Relaxed structures from a DFT study of an O vacancy in amorphous In-Ga-Zn oxide (In:Ga:Zn = 1:3:2)

They can include metastable forms and reference structures, such as a clean host or a free molecule. Learned potentials proposed many of the starting structures, and made any amorphous part.

A periodic cell (Ga36In12O95Zn24, charge +2), relaxed in r2SCAN:
167
Lattice="12.777 0 0 0 12.777 0 0 0 12.777" pbc="T T T"
O 7.543 0.84 0.001
O 1.232 12.65 0.049
O 2.758 7.312 0.33
O 0.439 9.468 0.341
O 10.452 1.17 0.357
Ga 6.859 2.543 0.405
O 8.823 11.279 0.354
Ga 2.432 5.383 0.77
O 5.121 8.5 0.795
O 3.148 10.289 0.826
O 3.594 0.899 1.092
O 1.348 2.988 1.172
O 9.737 6.264 1.249
Zn 1.261 10.966 1.172
Ga 7.464 12.246 1.248
O 5.832 11.448 1.259
Zn 8.182 5.106 1.545
In 11.72 5.737 1.455
O 6.526 6.018 1.619
Ga 6.726 7.863 1.562
Zn 1.685 1.048 1.747
Ga 3.487 8.671 1.722
Zn 4.214 2.738 1.764
O 3.752 4.662 1.787
O 0.978 5.833 1.857
In 9.757 9.899 1.883
Zn 11.261 0.534 2.033
O 6.184 2.467 2.124
O 11.397 11.374 2.138
In 4.051 11.899 2.255
O 8.033 8.867 2.495
O 11.423 3.948 2.65
Ga 0.35 3.255 2.694
O 1.92 11.998 2.773
O 0.134 1.383 2.926
O 8.524 3.87 2.93
O 8.087 11.859 2.926
In 4.947 5.858 3.086
O 3.281 7.427 3.06
O 11.192 8.944 3.183
O 10.055 1.262 3.319
O 3.674 10.065 3.438
Ga 10.031 3.033 3.483
O 6.004 7.747 3.546
O 3.407 2.307 3.601
Ga 6.979 3.145 3.642
Ga 11.853 10.604 3.757
In 1.514 6.358 3.901
O 5.184 12.564 3.874
O 12.109 6.386 4.018
Ga 6.714 11.662 4.139
O 1.081 4.076 4.153
O 5.927 4.474 4.342
Ga 7.519 8.534 4.379
Zn 4.503 8.651 4.403
Ga 2.372 10.977 4.445
Zn 9.296 12.736 4.401
Zn 0.971 0.696 4.492
Ga 2.868 3.71 4.61
Ga 10.844 7.812 4.64
O 0.653 10.307 4.604
O 3.414 5.454 4.83
Zn 4.223 1.102 4.91
O 7.756 2.24 5.04
O 9.219 8.86 5
O 10.683 11.435 4.989
O 6.55 10.056 5.092
Ga 11.502 5.03 5.21
O 10.355 3.509 5.27
O 2.541 12.736 5.341
O 10.105 6.26 5.413
O 7.733 12.376 5.559
O 1.532 7.289 5.777
O 12.631 1.373 5.925
O 7.304 7.244 6.018
Zn 6.279 4.971 6.108
Zn 0.786 9.03 6.118
O 4.526 8.064 6.207
O 11.457 8.791 6.23
Ga 10.078 10.126 6.156
O 2.786 10.371 6.223
O 5.349 1.931 6.259
O 2.552 3.134 6.342
Ga 8.815 3.159 6.277
Ga 6.946 1.028 6.577
Ga 0.747 2.859 6.631
O 12.551 4.452 6.635
Ga 8.839 6.409 6.692
In 3.165 6.462 6.818
Ga 6.995 10.814 6.831
O 8.061 4.725 6.876
Ga 2.515 12.093 7.2
Ga 11.976 0.256 7.259
Ga 6.052 7.679 7.288
Ga 3.9 9.497 7.437
O 8.696 10.335 7.377
O 8.319 1.884 7.537
Zn 4.073 2.596 7.486
O 5.191 5.775 7.542
O 6.309 12.313 7.646
O 0.737 12.049 7.681
O 5.874 9.544 7.832
O 11.091 11.428 7.799
O 3.33 0.786 8.083
O 9.706 7.056 8.146
Zn 11.382 8.065 8.144
O 0.63 9.104 8.084
Zn 0.242 5.171 8.321
O 11.002 1.389 8.38
O 0.855 2.35 8.407
O 3.167 8.118 8.398
O 2.061 5.812 8.596
O 3.556 11.025 8.559
Ga 12.656 10.671 8.718
Zn 4.864 12.625 8.914
O 6.705 7.294 9.069
Ga 1.463 7.665 9.068
Zn 9.183 1.586 9.21
In 9.538 10.889 9.231
O 4.012 3.408 9.316
O 12.435 6.824 9.262
Zn 2.431 1.876 9.388
Ga 12.074 2.408 9.411
Ga 5.736 5.74 9.388
Zn 8.603 7.518 9.59
O 11.234 9.585 9.648
Zn 6.279 9.457 9.796
O 5.892 1.193 9.927
O 12.415 4.134 9.907
O 6.749 4.284 10.017
O 8.357 9.357 10.072
Zn 2.959 4.971 10.172
In 2.721 10.275 10.337
O 0.772 11.252 10.308
O 9.582 3.072 10.449
O 8.985 12.669 10.361
Ga 5.396 2.878 10.465
O 4.518 5.996 10.697
O 1.581 8.499 10.736
O 4.537 9.164 10.82
Ga 8.361 4.364 10.924
In 11.541 5.724 10.9
Zn 6.989 0.065 10.967
O 12.401 1.569 11.03
O 9.328 6.108 11.032
O 6.621 10.962 11.178
O 2.382 1.968 11.255
O 3.755 11.916 11.279
Ga 0.045 12.593 11.409
In 11.734 9.568 11.678
O 11.269 11.639 11.677
O 1.896 4.941 11.821
Zn 4.412 7.491 11.841
In 0.715 3.204 11.973
Zn 8.098 9.804 11.962
Ga 9.751 12.61 12.128
Ga 2.976 0.518 12.162
O 5.327 2.878 12.27
Zn 10.227 2.896 12.391
O 12.242 7.063 12.352
Ga 1.139 7.881 12.437
In 4.992 10.479 12.409
O 11.614 4.281 12.542
Ga 9.216 7.267 12.615
O 7.542 7.998 12.583
O 8.237 3.779 12.724
O 10.047 8.932 12.708

A periodic cell (Ga36In12O95Zn24, charge +2), relaxed in HSE06:
167
Lattice="12.777 0 0 0 12.777 0 0 0 12.777" pbc="T T T"
O 7.528 0.829 0.01
O 1.23 12.645 0.056
O 2.744 7.311 0.317
O 0.429 9.467 0.314
O 8.819 11.267 0.349
O 10.434 1.16 0.356
Ga 6.859 2.54 0.405
Ga 2.432 5.396 0.774
O 5.128 8.483 0.778
O 3.156 10.257 0.832
O 3.596 0.882 1.107
Zn 1.287 10.95 1.148
O 1.338 2.955 1.193
O 9.771 6.25 1.232
O 5.817 11.434 1.246
Ga 7.451 12.225 1.237
In 11.741 5.691 1.414
Zn 8.204 5.105 1.543
Ga 6.736 7.864 1.547
O 6.55 6.028 1.627
Ga 3.499 8.641 1.706
Zn 1.686 1.02 1.772
Zn 4.215 2.737 1.783
O 3.761 4.672 1.771
O 0.979 5.827 1.866
In 9.766 9.872 1.871
Zn 11.236 0.525 2.038
O 6.192 2.498 2.124
O 11.348 11.359 2.159
In 4.048 11.867 2.252
O 8.033 8.877 2.484
O 11.429 3.932 2.635
Ga 0.346 3.228 2.711
O 1.932 11.974 2.759
O 0.131 1.36 2.946
O 8.533 3.881 2.94
O 8.057 11.88 2.919
O 3.293 7.399 3.039
In 4.956 5.855 3.06
O 11.179 8.929 3.194
O 10.059 1.271 3.336
O 3.652 10.047 3.443
Ga 10.034 3.04 3.49
O 6 7.751 3.536
O 3.422 2.329 3.613
Ga 6.981 3.174 3.644
Ga 11.831 10.587 3.764
In 1.517 6.342 3.906
O 5.157 12.533 3.87
O 12.129 6.371 4.058
Ga 6.704 11.674 4.139
O 1.079 4.066 4.153
O 5.933 4.511 4.334
Ga 7.504 8.535 4.36
Zn 4.479 8.624 4.392
Ga 2.363 10.977 4.44
Zn 9.292 12.723 4.385
Zn 0.929 0.686 4.532
Ga 2.858 3.713 4.625
Ga 10.859 7.782 4.638
O 0.635 10.336 4.611
O 3.396 5.454 4.844
Zn 4.214 1.089 4.897
O 7.742 2.275 5.046
O 9.201 8.792 4.999
O 10.644 11.396 4.983
O 6.58 10.066 5.089
Ga 11.51 5.022 5.234
O 10.358 3.512 5.273
O 2.519 12.733 5.336
O 10.117 6.248 5.429
O 7.722 12.394 5.545
O 1.558 7.318 5.75
O 12.619 1.379 5.966
O 7.284 7.221 6.024
Zn 6.318 5.065 6.08
Zn 0.774 9.037 6.113
Ga 10.039 10.075 6.116
O 4.527 8.08 6.21
O 11.443 8.787 6.219
O 2.787 10.388 6.223
O 5.341 1.889 6.261
O 2.543 3.116 6.344
Ga 8.811 3.176 6.276
Ga 6.956 1.037 6.572
O 12.563 4.449 6.646
Ga 0.748 2.856 6.66
Ga 8.847 6.429 6.691
In 3.164 6.488 6.814
Ga 7.006 10.819 6.824
O 8.077 4.744 6.878
Ga 2.509 12.095 7.195
Ga 11.983 0.277 7.312
Ga 6.045 7.692 7.294
Ga 3.896 9.51 7.43
O 8.709 10.348 7.363
O 8.326 1.894 7.528
Zn 4.072 2.587 7.474
O 5.188 5.801 7.541
O 6.347 12.313 7.65
O 0.744 12.059 7.697
O 5.876 9.554 7.824
O 11.103 11.467 7.854
O 3.328 0.78 8.078
O 9.693 7.1 8.139
O 0.604 9.112 8.082
Zn 11.382 8.082 8.157
Zn 0.247 5.186 8.325
O 11.01 1.418 8.409
O 0.859 2.353 8.432
O 3.149 8.136 8.376
O 2.064 5.834 8.589
O 3.557 11.028 8.558
Ga 12.655 10.684 8.729
Zn 4.882 12.641 8.87
O 6.702 7.304 9.071
Ga 1.456 7.682 9.06
Zn 9.185 1.594 9.206
In 9.543 10.896 9.217
O 4.015 3.396 9.315
O 12.436 6.835 9.268
Zn 2.445 1.87 9.395
Ga 12.083 2.426 9.436
Ga 5.741 5.746 9.377
Zn 8.595 7.533 9.593
O 11.233 9.601 9.665
Zn 6.272 9.472 9.789
O 5.893 1.188 9.928
O 12.396 4.155 9.89
O 6.752 4.297 10.017
O 8.363 9.381 10.063
Zn 2.964 4.972 10.165
In 2.722 10.29 10.328
O 0.772 11.263 10.314
O 8.985 12.659 10.361
Ga 5.407 2.876 10.454
O 9.568 3.076 10.454
O 4.52 5.999 10.678
O 1.599 8.509 10.725
O 4.526 9.174 10.814
Ga 8.358 4.369 10.931
In 11.55 5.723 10.897
Zn 6.987 0.058 10.972
O 12.413 1.585 11.049
O 9.343 6.108 11.031
O 6.605 10.955 11.185
O 2.377 1.942 11.263
O 3.731 11.896 11.311
Ga 0.052 12.607 11.414
In 11.725 9.609 11.678
O 11.277 11.661 11.686
O 1.914 4.91 11.832
Zn 4.396 7.496 11.815
In 0.74 3.188 12.003
Zn 8.093 9.803 11.952
Ga 9.742 12.602 12.127
Ga 2.976 0.511 12.184
O 5.346 2.873 12.252
Zn 10.232 2.883 12.375
O 12.267 7.022 12.353
Ga 1.131 7.889 12.413
In 4.98 10.471 12.404
O 11.633 4.26 12.522
Ga 9.243 7.265 12.613
O 7.574 7.996 12.585
O 8.233 3.778 12.722
O 10.076 8.923 12.712

A periodic cell (Ga36In12O95Zn24, charge +2), relaxed in r2SCAN:
167
Lattice="12.777 0 0 0 12.777 0 0 0 12.777" pbc="T T T"
O 8.742 11.241 0.247
O 10.375 1.157 0.327
Ga 6.746 2.483 0.263
O 5.021 8.455 0.328
O 0.531 12.559 0.347
O 10.274 8.953 0.443
Zn 1.741 11.057 0.354
O 2.698 7.198 0.571
Ga 2.364 5.247 0.835
O 3.497 0.76 1.116
O 1.406 3.066 1.143
O 3.279 10.312 1.249
O 5.808 11.457 1.202
Ga 7.428 12.235 1.16
Zn 1.576 1.082 1.314
Zn 8.218 5.049 1.329
O 9.782 6.195 1.31
Ga 6.528 7.845 1.348
In 11.773 5.645 1.476
O 3.849 4.619 1.654
O 6.633 6.044 1.708
Ga 3.536 8.487 1.72
Zn 4.151 2.68 1.793
Zn 11.417 0.403 1.884
O 6.13 2.477 1.991
In 9.44 10.04 2.049
O 1.024 5.594 2.088
O 11.128 11.23 2.288
In 4.193 11.977 2.406
O 11.498 3.819 2.537
O 7.644 8.869 2.531
Ga 0.409 3.133 2.736
O 8.546 3.704 2.662
O 0.318 1.251 2.801
O 4.986 7.859 2.836
O 8.176 11.848 2.831
In 4.986 5.723 2.996
O 2.272 8.464 3.161
O 10.243 1.2 3.266
Ga 10.073 2.973 3.318
Ga 6.994 3.14 3.471
O 1.009 11.411 3.634
O 3.498 2.478 3.656
O 5.478 0.188 3.789
Ga 12.061 10.757 3.783
O 12.011 6.397 3.924
In 1.363 6.725 3.905
O 3.936 10.62 3.927
O 9.754 9.07 4.128
Ga 2.181 10.071 4.12
Ga 6.84 11.845 4.101
O 5.946 4.426 4.262
Zn 5.028 9.117 4.315
Zn 1.046 0.462 4.449
O 0.942 3.768 4.382
Ga 7.96 8.766 4.356
O 12.563 9.073 4.353
Zn 9.528 12.734 4.419
O 3.288 5.662 4.495
Ga 2.805 3.87 4.556
Ga 11.128 7.97 4.812
O 7.749 2.304 4.937
O 6.768 10.156 4.925
Zn 4.301 1.265 4.951
O 10.298 3.659 5.069
O 10.956 11.571 5.113
Ga 11.445 5.131 5.203
O 2.745 0.199 5.395
O 10.251 6.515 5.625
O 7.855 12.497 5.55
O 12.757 1.429 5.798
O 7.55 7.673 5.819
O 1.353 7.046 6.002
O 4.654 8.291 6.032
O 2.168 10.008 5.982
Ga 8.838 3.314 6.124
Zn 6.04 4.377 6.172
O 5.394 2.311 6.334
Ga 0.73 3.04 6.348
O 2.56 3.633 6.426
Zn 0.641 8.83 6.426
Ga 6.988 1.286 6.485
O 7.941 4.847 6.579
Ga 10.551 10.576 6.571
O 12.366 4.483 6.668
Ga 8.77 6.475 6.686
O 11.402 8.914 6.699
In 3.137 6.208 6.809
Ga 7.225 11.154 6.855
Ga 6.227 8.232 7.026
Ga 2.439 12.254 7.031
Ga 3.516 9.394 7.107
O 8.864 10.471 7.327
Ga 12.321 0.7 7.446
O 8.343 2.123 7.434
Zn 3.902 2.724 7.524
O 4.997 5.357 7.466
O 0.713 12.053 7.596
O 6.081 9.963 7.68
O 6.431 12.666 7.662
O 3.241 0.876 8.069
O 3.482 11.014 8.128
O 11.12 11.555 8.088
O 9.449 7.043 8.239
O 3.192 7.941 8.151
O 10.885 1.475 8.307
O 0.604 2.237 8.253
Zn 0.22 5.226 8.274
Zn 11.067 7.998 8.482
O 1.043 9.352 8.501
Zn 4.777 12.548 8.626
O 2.055 5.71 8.664
O 6.461 7.554 8.706
Ga 12.635 10.74 8.842
Zn 9.043 1.513 9.104
Ga 5.738 5.895 9.13
Ga 1.565 7.555 9.107
O 12.501 6.912 9.245
Zn 2.125 1.78 9.382
O 3.875 3.263 9.425
In 9.534 10.82 9.386
Ga 11.691 2.618 9.463
Zn 6.253 9.572 9.629
O 7.38 5.342 9.835
Zn 8.345 7.203 9.794
O 11.264 9.538 9.791
O 12.464 4.213 9.893
In 2.589 10.278 10.044
O 8.279 9.287 10.056
O 7 2.389 10.152
Zn 3.013 4.917 10.206
O 9.761 3.047 10.322
O 0.763 11.453 10.314
O 8.804 12.68 10.283
O 4.94 0.586 10.439
Ga 5.193 2.493 10.415
O 4.572 6.002 10.52
O 4.456 9.379 10.503
Ga 8.07 3.858 10.589
O 2.097 8.132 10.805
Zn 6.864 0.125 10.855
O 12.293 1.675 10.973
In 11.613 5.805 10.951
O 9.759 6.681 11.113
O 6.5 11.002 11.149
O 2.211 1.684 11.286
Zn 4.16 7.621 11.401
O 11.073 11.711 11.44
Ga 12.685 12.714 11.412
O 3.185 11.655 11.698
O 1.929 4.9 11.836
Ga 3.654 0.724 11.937
In 0.695 3.211 11.915
In 11.601 9.71 11.872
Zn 7.903 9.815 11.893
Ga 9.587 12.677 12.06
O 5.014 2.452 12.272
Zn 10.22 2.905 12.336
Ga 1.219 7.821 12.421
In 4.856 10.46 12.351
O 8.072 3.712 12.509
O 11.618 4.252 12.513
O 12.4 6.95 12.531
O 7.515 0.812 12.694
O 7.691 8.057 12.655
O 0.65 9.537 12.743
Ga 9.409 7.387 12.762

A periodic cell (Ga36In12O95Zn24, charge +2), relaxed in HSE06:
167
Lattice="12.777 0 0 0 12.777 0 0 0 12.777" pbc="T T T"
O 8.744 11.24 0.243
O 10.366 1.151 0.321
Ga 6.75 2.483 0.271
O 5.027 8.449 0.321
Zn 1.743 11.029 0.331
O 0.563 12.547 0.334
O 10.28 8.961 0.434
O 2.694 7.202 0.567
Ga 2.366 5.263 0.841
O 3.492 0.734 1.111
O 1.387 3.043 1.161
O 3.284 10.296 1.23
O 5.806 11.446 1.178
Ga 7.425 12.223 1.154
Zn 1.57 1.066 1.33
Zn 8.222 5.063 1.337
O 9.806 6.188 1.29
Ga 6.532 7.845 1.337
In 11.783 5.616 1.459
O 3.844 4.63 1.661
O 6.63 6.054 1.709
Ga 3.532 8.483 1.72
Zn 4.169 2.686 1.785
Zn 11.377 0.411 1.905
O 6.147 2.494 1.999
In 9.434 10.031 2.039
O 1.02 5.602 2.085
O 11.101 11.232 2.299
In 4.201 11.954 2.38
O 11.5 3.816 2.549
O 7.641 8.87 2.521
Ga 0.396 3.105 2.749
O 8.55 3.733 2.683
O 0.3 1.231 2.81
O 4.971 7.86 2.834
O 8.165 11.842 2.823
In 4.983 5.734 2.988
O 2.254 8.456 3.151
O 10.215 1.221 3.281
Ga 10.067 2.993 3.338
Ga 6.995 3.168 3.477
O 0.985 11.401 3.643
O 3.521 2.486 3.652
O 5.461 0.155 3.773
Ga 12.042 10.748 3.781
O 12.022 6.392 3.946
In 1.367 6.719 3.903
O 3.904 10.613 3.894
O 9.748 9.054 4.099
Ga 2.158 10.061 4.106
Ga 6.839 11.843 4.096
O 5.952 4.46 4.255
Ga 7.956 8.773 4.344
Zn 5.014 9.131 4.311
O 12.542 9.067 4.341
O 0.96 3.739 4.377
Zn 9.526 12.729 4.423
Zn 1.033 0.444 4.465
Ga 2.816 3.871 4.546
O 3.283 5.66 4.484
Ga 11.118 7.963 4.789
Zn 4.299 1.25 4.933
O 7.738 2.332 4.946
O 6.768 10.157 4.909
O 10.293 3.674 5.085
O 10.943 11.558 5.11
Ga 11.436 5.145 5.22
O 2.737 0.2 5.411
O 7.835 12.512 5.542
O 10.238 6.525 5.617
O 12.768 1.44 5.815
O 7.548 7.692 5.813
O 1.365 7.031 5.992
O 4.662 8.341 6.044
O 2.14 9.985 5.962
Ga 8.828 3.33 6.129
Zn 6.039 4.397 6.163
O 5.392 2.311 6.325
Ga 0.739 3.056 6.332
O 2.567 3.64 6.418
Zn 0.626 8.808 6.406
Ga 6.987 1.306 6.489
O 7.94 4.862 6.585
Ga 10.57 10.58 6.582
O 12.382 4.495 6.658
Ga 8.761 6.494 6.679
O 11.403 8.916 6.698
In 3.115 6.181 6.824
Ga 7.243 11.189 6.866
Ga 6.234 8.274 7.019
Ga 3.472 9.385 7.092
Ga 2.444 12.276 7.051
O 8.88 10.512 7.327
O 8.357 2.124 7.429
Ga 12.354 0.733 7.468
Zn 3.913 2.733 7.524
O 4.977 5.348 7.467
O 0.722 12.074 7.617
O 6.127 9.991 7.691
O 6.437 12.689 7.666
O 3.256 0.88 8.081
O 3.164 7.928 8.127
O 3.478 11.007 8.111
O 11.132 11.539 8.101
O 9.449 7.056 8.226
O 10.907 1.463 8.336
O 0.615 2.258 8.262
Zn 0.213 5.217 8.287
Zn 11.07 8.002 8.487
O 1.05 9.36 8.516
Zn 4.784 12.552 8.633
O 2.048 5.704 8.675
O 6.459 7.556 8.682
Ga 12.644 10.744 8.853
Zn 9.053 1.514 9.107
Ga 5.741 5.904 9.115
Ga 1.559 7.551 9.11
O 12.502 6.912 9.248
Zn 2.144 1.802 9.387
O 3.875 3.249 9.437
In 9.539 10.816 9.378
Ga 11.694 2.615 9.487
Zn 6.262 9.572 9.626
O 7.375 5.343 9.835
Zn 8.357 7.193 9.788
O 11.264 9.546 9.804
O 12.436 4.22 9.893
In 2.593 10.268 10.028
O 8.293 9.294 10.054
O 6.982 2.399 10.16
Zn 3.022 4.915 10.214
O 9.745 3.043 10.326
O 0.776 11.454 10.317
O 8.813 12.666 10.287
Ga 5.182 2.482 10.442
O 4.939 0.579 10.463
O 4.579 6.004 10.505
O 4.451 9.377 10.492
Ga 8.054 3.857 10.594
O 2.098 8.125 10.802
Zn 6.867 0.113 10.879
O 12.316 1.679 10.986
In 11.617 5.8 10.957
O 9.78 6.684 11.111
O 6.495 10.987 11.151
O 2.218 1.68 11.293
Zn 4.165 7.619 11.392
O 11.092 11.718 11.448
Ga 12.703 12.714 11.415
O 3.193 11.629 11.683
Ga 3.635 0.695 11.941
In 0.704 3.2 11.943
O 1.942 4.87 11.853
In 11.596 9.728 11.87
Zn 7.909 9.809 11.888
Ga 9.598 12.664 12.056
O 5.022 2.457 12.292
Zn 10.21 2.902 12.331
In 4.855 10.442 12.339
Ga 1.216 7.815 12.413
O 8.068 3.714 12.512
O 11.627 4.234 12.51
O 12.421 6.914 12.529
O 7.506 0.809 12.705
O 7.71 8.054 12.659
O 0.635 9.521 12.725
Ga 9.427 7.389 12.757

A periodic cell (Ga36In12O95Zn24, charge +2), relaxed in r2SCAN:
167
Lattice="12.777 0 0 0 12.777 0 0 0 12.777" pbc="T T T"
O 10.444 1.116 0.337
O 0.784 12.64 0.306
Ga 6.775 2.511 0.357
O 2.82 7.347 0.36
O 0.45 9.415 0.416
O 8.843 11.278 0.365
Ga 2.422 5.375 0.814
O 5.156 8.611 0.82
O 3.153 10.417 0.838
O 3.608 1.063 1.145
O 1.414 3.216 1.126
O 9.726 6.235 1.209
Zn 1.232 10.996 1.206
Ga 7.49 12.264 1.25
O 5.808 11.568 1.269
Zn 1.653 1.146 1.432
In 11.716 5.727 1.351
Zn 8.133 5.115 1.484
Ga 6.74 7.928 1.586
O 6.516 6.087 1.662
Ga 3.526 8.778 1.74
O 0.955 6.027 1.802
O 3.754 4.725 1.871
In 9.828 9.881 1.888
Zn 11.403 0.537 1.978
Zn 4.153 2.816 2.046
O 6.12 2.541 2.066
O 11.397 11.379 2.187
In 4.043 12.02 2.301
O 8.066 8.916 2.505
O 11.474 4.011 2.618
Ga 0.408 3.33 2.675
O 0.258 1.481 2.824
O 8.55 3.818 2.807
O 8.091 11.95 2.941
O 1.956 12.076 2.879
O 3.287 7.528 3.094
In 4.982 5.937 3.158
O 11.249 8.966 3.223
O 10.193 1.274 3.293
Ga 10.082 3.047 3.398
O 3.74 10.147 3.458
Ga 7.007 3.175 3.574
O 6.024 7.827 3.584
O 3.36 2.336 3.777
Ga 11.883 10.638 3.808
In 1.511 6.478 3.893
O 5.23 12.721 3.902
O 1.128 4.224 4.096
O 12.148 6.46 4.127
Ga 6.735 11.766 4.169
Zn 1.179 0.747 4.343
O 5.924 4.445 4.317
Zn 9.353 0.01 4.378
Ga 7.552 8.63 4.404
Zn 4.527 8.72 4.45
Ga 2.418 11.013 4.489
O 0.697 10.317 4.633
Ga 2.851 3.82 4.671
Ga 10.845 7.867 4.685
O 3.473 5.53 4.855
Zn 4.3 1.184 5.048
O 7.756 2.245 4.977
O 9.264 9.015 4.978
O 6.543 10.144 5.095
O 10.767 11.529 5.062
O 10.361 3.549 5.194
Ga 11.495 5.078 5.22
O 2.657 0.008 5.421
O 10.062 6.293 5.382
O 7.79 12.44 5.582
O 12.745 1.323 5.839
O 1.567 7.313 5.835
O 7.379 7.425 6.029
Zn 0.809 9.058 6.15
Ga 8.839 3.174 6.196
Zn 6.087 4.458 6.223
Ga 10.102 10.214 6.208
O 5.439 2.264 6.346
O 4.509 8.087 6.274
O 11.455 8.827 6.281
O 2.817 10.389 6.257
O 2.514 3.286 6.406
Ga 6.953 1.092 6.592
Ga 0.735 2.819 6.622
O 12.52 4.405 6.635
Ga 8.768 6.37 6.648
O 7.98 4.696 6.779
In 3.204 6.454 6.817
Ga 6.991 10.887 6.838
Ga 12.009 0.221 7.165
Ga 2.559 12.13 7.24
Ga 6.085 7.697 7.262
O 8.694 10.434 7.416
O 8.369 1.921 7.488
Zn 3.975 2.65 7.536
O 5.208 5.741 7.538
Ga 3.943 9.548 7.47
O 6.138 12.387 7.503
O 0.774 12.076 7.718
O 5.896 9.592 7.843
O 11.131 11.414 7.809
O 3.388 0.839 8.127
O 9.681 6.955 8.123
Zn 11.324 8.042 8.124
O 0.69 9.139 8.106
O 11.037 1.388 8.294
Zn 0.319 5.146 8.276
O 0.9 2.308 8.396
O 2.117 5.869 8.6
O 3.169 8.309 8.605
O 3.585 11.091 8.598
Ga 12.689 10.683 8.743
O 6.697 7.349 9.053
Ga 1.422 7.654 9.068
Zn 4.888 12.651 9.061
Zn 9.205 1.57 9.161
O 12.423 6.787 9.17
O 4.05 3.456 9.345
In 9.601 10.876 9.278
Ga 12.107 2.377 9.359
Ga 5.737 5.803 9.382
Zn 2.398 1.769 9.464
Zn 8.618 7.523 9.551
O 11.276 9.532 9.627
O 6.222 1.283 9.701
Zn 6.309 9.485 9.804
O 12.467 4.113 9.869
O 6.796 4.349 9.964
O 8.399 9.339 10.088
Ga 5.584 2.899 10.225
Zn 3.037 5.031 10.204
In 2.701 10.049 10.182
O 0.863 11.225 10.346
O 9.018 12.679 10.34
O 9.59 3.068 10.433
O 4.58 6.077 10.739
In 11.54 5.72 10.819
O 1.44 8.429 10.781
Zn 7.031 0.068 10.934
Ga 8.394 4.378 10.935
O 4.529 9.266 10.892
O 12.401 1.578 11.012
O 9.346 6.105 11.014
O 6.678 10.961 11.175
O 4.204 12.387 11.195
O 2.368 1.942 11.318
Ga 0.089 12.581 11.432
O 11.269 11.586 11.503
In 11.821 9.517 11.662
O 1.94 5.019 11.813
In 0.77 3.269 11.898
Zn 4.477 7.562 11.926
O 5.228 2.537 12.035
Zn 8.109 9.796 11.981
Ga 3.861 1.173 12.085
Ga 9.801 12.54 12.098
Zn 10.472 2.73 12.177
O 12.216 7.035 12.309
In 4.949 10.698 12.369
O 11.638 4.261 12.462
Ga 1.143 7.815 12.536
Ga 9.238 7.283 12.597
O 7.56 8 12.596
O 7.966 3.852 12.657
O 10.093 8.935 12.703
O 7.5 0.842 12.758
